Relaxed structures from a DFT study of Ag substituting for Ti at the (011) twin boundary in C54 TiSi2

They can include metastable forms and reference structures, such as a clean host or a free molecule. Learned potentials proposed many of the starting structures, and made any amorphous part.

A bicrystal and its third vector (AgSi128Ti63), relaxed in r2SCAN:
192
Lattice="9.5577 5.9227 0 -9.5577 5.9227 0 0 0 23.9208" pbc="T T T"
Ti -0.639 1.708 0
Ti -4.144 4.67 0
Ti 0.637 4.671 0
Ti 5.412 4.672 0
Ti -5.418 7.631 0
Ti -0.641 7.632 0
Ti 4.14 7.63 0
Ti 0.637 10.591 0
Si -3.004 2.647 1.154
Si 1.778 2.647 1.154
Si -6.558 5.608 1.154
Si -1.779 5.608 1.154
Si 2.997 5.608 1.154
Si 7.778 5.609 1.154
Si -3.003 8.571 1.153
Si 1.777 8.569 1.155
Si 0.604 0.647 1.991
Si -5.386 3.607 1.991
Si -0.606 3.609 1.991
Si 4.173 3.608 1.991
Si -4.174 6.57 1.989
Si 0.602 6.571 1.994
Si 5.38 6.57 1.993
Si -0.608 9.53 1.992
Ti -1.781 1.572 3.026
Ti -3.002 4.535 3.025
Ti 1.776 4.535 3.03
Ti 6.556 4.535 3.027
Ti -6.556 7.495 3.025
Ti -1.78 7.494 3.025
Ti 2.997 7.494 3.029
Ti 1.775 10.456 3.027
Si 0.59 2.503 3.975
Si -5.365 5.466 3.976
Si -0.592 5.47 3.98
Si 4.189 5.466 3.98
Si -4.19 8.43 3.98
Si 0.585 8.426 3.981
Si 5.363 8.431 3.979
Si -0.593 11.39 3.975
Si -1.791 3.515 5.013
Si 2.994 3.516 5.018
Si -7.77 6.477 5.012
Si -2.991 6.477 5.018
Si 1.783 6.481 5.025
Si 6.557 6.476 5.014
Si -1.787 9.439 5.022
Si 2.993 9.443 5.019
Ti -0.599 1.481 5.97
Ti -4.185 4.438 5.978
Ti 0.598 4.433 5.968
Ti 5.375 4.437 5.981
Ti -5.372 7.398 5.977
Ti -0.598 7.4 5.993
Ti 4.174 7.4 5.977
Ti 0.598 10.364 5.966
Si -2.997 2.399 6.923
Si 1.79 2.395 6.925
Si -6.566 5.358 6.922
Si -1.79 5.355 6.924
Si 2.992 5.354 6.93
Si 7.762 5.366 6.922
Si -2.986 8.321 6.932
Si 1.785 8.322 6.93
Si 0.597 0.453 7.95
Si -5.377 3.415 7.98
Si -0.588 3.397 7.956
Si 4.19 3.407 7.973
Si -4.182 6.37 7.976
Si 0.595 6.382 8.003
Si 5.364 6.376 7.977
Si -0.597 9.357 7.97
Ti -1.791 1.386 8.919
Ti -2.998 4.328 8.921
Ti 1.779 4.321 8.914
Ti 6.567 4.344 8.927
Ti -6.559 7.302 8.925
Ti -1.772 7.289 8.923
Ti 1.777 10.278 8.92
Ti 2.978 7.307 8.955
Si -0.596 5.158 9.861
Si 0.587 8.224 9.866
Si -0.582 11.218 9.925
Si 0.605 2.288 9.962
Si -5.39 5.26 9.956
Si 4.194 5.253 9.953
Si -4.16 8.243 9.973
Si 5.382 8.216 9.964
Si -1.797 3.252 10.815
Si 2.997 3.262 10.806
Si 1.869 6.132 10.801
Si -7.771 6.226 10.806
Si -3.091 6.199 10.77
Si 6.57 6.218 10.806
Si 2.986 9.194 10.812
Si -1.71 9.279 10.812
Ti -0.624 1.234 11.961
Ti 0.641 4.138 11.961
Ti -4.142 4.194 11.96
Ti 5.434 4.176 11.961
Ag -0.638 6.94 11.959
Ti -5.398 7.177 11.962
Ti 4.145 7.162 11.961
Ti 0.604 10.156 11.96
Si -1.796 3.253 13.106
Si 2.998 3.263 13.116
Si 1.868 6.132 13.12
Si -7.772 6.224 13.117
Si 6.57 6.218 13.117
Si 2.987 9.195 13.11
Si -1.709 9.279 13.112
Si -3.091 6.2 13.152
Si -4.16 8.244 13.949
Si 0.604 2.288 13.961
Si -5.39 5.261 13.966
Si 4.193 5.255 13.967
Si 5.382 8.216 13.959
Si -0.584 11.22 13.994
Si -0.596 5.159 14.061
Si 0.586 8.225 14.056
Ti -1.791 1.388 15
Ti -2.999 4.328 15
Ti 1.779 4.321 15.008
Ti 6.567 4.345 14.995
Ti -6.559 7.303 14.995
Ti -1.771 7.289 14.998
Ti 2.977 7.309 14.966
Ti 1.776 10.277 15.003
Si -5.376 3.415 15.94
Si 4.189 3.406 15.949
Si -4.182 6.369 15.947
Si 0.596 6.383 15.919
Si 5.364 6.376 15.945
Si 0.597 0.452 15.973
Si -0.588 3.396 15.964
Si -0.598 9.356 15.952
Si -2.997 2.4 16.997
Si 1.789 2.396 16.994
Si -6.565 5.358 16.999
Si -1.79 5.355 16.997
Si 2.992 5.353 16.992
Si 7.761 5.366 17
Si -2.987 8.322 16.988
Si 1.784 8.323 16.991
Ti -4.185 4.44 17.942
Ti 5.375 4.439 17.938
Ti -5.372 7.397 17.944
Ti -0.599 7.4 17.929
Ti 4.174 7.399 17.946
Ti -0.599 1.479 17.952
Ti 0.598 4.435 17.951
Ti 0.598 10.366 17.954
Si -1.791 3.514 18.908
Si 2.994 3.517 18.902
Si -7.77 6.479 18.908
Si -2.992 6.479 18.902
Si 1.783 6.483 18.895
Si 6.557 6.476 18.906
Si -1.788 9.439 18.9
Si 2.993 9.444 18.902
Si 0.591 2.503 19.945
Si -5.366 5.468 19.944
Si -0.591 5.471 19.939
Si 4.189 5.466 19.94
Si -4.19 8.431 19.941
Si 0.584 8.427 19.94
Si 5.362 8.433 19.942
Si -0.592 11.39 19.946
Ti -1.781 1.572 20.895
Ti -3.002 4.534 20.897
Ti 1.776 4.534 20.892
Ti 6.556 4.534 20.895
Ti -6.556 7.496 20.894
Ti -1.78 7.494 20.895
Ti 2.998 7.494 20.891
Ti 1.775 10.456 20.894
Si 0.604 0.647 21.929
Si -5.386 3.607 21.929
Si -0.606 3.609 21.93
Si 4.173 3.608 21.929
Si -4.174 6.57 21.931
Si 0.602 6.571 21.927
Si 5.38 6.57 21.927
Si -0.608 9.53 21.929
Si -3.004 2.647 22.767
Si 1.778 2.647 22.766
Si -6.558 5.608 22.766
Si -1.779 5.608 22.767
Si 2.997 5.608 22.766
Si 7.778 5.609 22.766
Si -3.003 8.571 22.767
Si 1.777 8.569 22.766

A bicrystal and its third vector (AgSi32Ti15), relaxed in r2SCAN:
48
Lattice="4.7789 0 0 0 5.9227 0.0001 0 0.0003 23.9625" pbc="T T T"
Ti 4.139 1.713 0
Ti 0.637 4.675 0
Si 1.777 2.653 1.154
Si 3 5.613 1.154
Si 0.604 0.652 1.99
Si 4.173 3.612 1.99
Ti 3.001 1.578 3.028
Ti 1.776 4.542 3.029
Si 0.585 2.515 3.978
Si 4.192 5.476 3.979
Si 1.783 0.563 5.014
Si 2.996 3.523 5.015
Ti 4.178 1.484 5.983
Ti 0.602 4.446 5.971
Si 1.794 2.407 6.928
Si 2.989 5.363 6.913
Si 0.599 0.478 8.001
Si 4.185 3.422 7.971
Ti 1.792 4.322 8.902
Ti 2.972 1.375 8.951
Si 4.203 5.178 9.829
Si 0.597 2.298 9.903
Si 1.784 0.159 10.78
Si 3.034 3.327 10.833
Ag 4.143 1.009 11.981
Ti 0.65 4.124 11.981
Si 3.034 3.328 13.13
Si 1.783 0.16 13.183
Si 0.597 2.299 14.06
Si 4.203 5.178 14.134
Ti 2.972 1.376 15.012
Ti 1.793 4.323 15.061
Si 0.599 0.478 15.962
Si 4.185 3.423 15.992
Si 1.794 2.408 17.035
Si 2.989 5.363 17.051
Ti 4.178 1.485 17.979
Ti 0.602 4.446 17.993
Si 1.784 0.563 18.949
Si 2.997 3.524 18.948
Si 0.585 2.515 19.985
Si 4.192 5.476 19.984
Ti 3.001 1.579 20.936
Ti 1.777 4.542 20.934
Si 0.604 0.653 21.973
Si 4.173 3.612 21.974
Si 1.777 2.653 22.809
Si 3 5.614 22.808
